Pd2ZrPb3 (Fmm2)

This crystal was modelled from RhIn2 (I4/mcm; itself a constructed crystal) by replacing Rh by Pd, then replacing 75% of the In by Pb in an ordered pattern, then replacing In by Zr.

The geometry is from PBEsol (420 eV cutoff) under symmetry constraints. Values from the hybrid HSE06, the machine-learned potential PET-OMAD-S and r2SCAN follow a separate relaxation.

Computing times, on virtual CPUs of a shared AMD EPYC server
Method | k-points | One run
PBEsol | 9×9×9 | 85 s on 1 CPU
r2SCAN | 9×9×9 | 84 s on 1 CPU
HSE06 | 7×7×7 | 96 s on 6 CPUs
HSEsol | 7×7×7 | 84 s on 6 CPUs
PET-OMAD-S | n/a | under 1 s on 1 CPU
One run is the wall time to compute the 6-atom cell from scratch, at fixed geometry with those k-points, plus any analysis of its bands, orbitals and charges, which differs between methods.

HSE06 tends to make a metal's bands too wide and its moments too large, so a GGA is often nearer to measurement. The density of states is a broadened average over interpolated bands, and can be 20% or more from the value at the Fermi level itself.

data_Pd2ZrPb3
_symmetry_space_group_name_H-M 'Fmm2'
_symmetry_Int_Tables_number 42
_cell_length_a 5.854
_cell_length_b 9.593
_cell_length_c 9.297
_cell_angle_alpha 90
_cell_angle_beta 90
_cell_angle_gamma 90
loop_
_atom_site_label
_atom_site_fract_x
_atom_site_fract_y
_atom_site_fract_z
Pd1 0.25 0.25 0.2643
Pb1 0 0 0.1484
Zr1 0 0 0.8108
Pb2 0 0.3381 0.0061

Formation energy (eV/atom): PBEsol gives −0.217, HSE06 gives −0.314, PET-OMAD-S gives −0.207, r2SCAN gives −0.234
Volume per atom (Å³): PBEsol gives 21.75, HSE06 gives 22.16, PET-OMAD-S gives 21.67, r2SCAN gives 22.41
Bulk modulus (GPa): PBEsol gives 93, HSE06 gives 88, PET-OMAD-S gives 90, r2SCAN gives 87
Density of states at E_F (states/eV per atom): PBEsol gives 0.60, HSE06 gives 0.40, r2SCAN gives 0.53
Shear modulus (GPa): PBEsol gives 22, HSE06 gives 23, PET-OMAD-S gives 15, r2SCAN gives 21
Debye temperature from elasticity (K): PBEsol gives 166, HSE06 gives 170, PET-OMAD-S gives 138, r2SCAN gives 163

It has no band gap in PBEsol. It has none in HSE06 or HSEsol either.

At 0 K, PBEsol finds no imaginary vibration at the zone centre.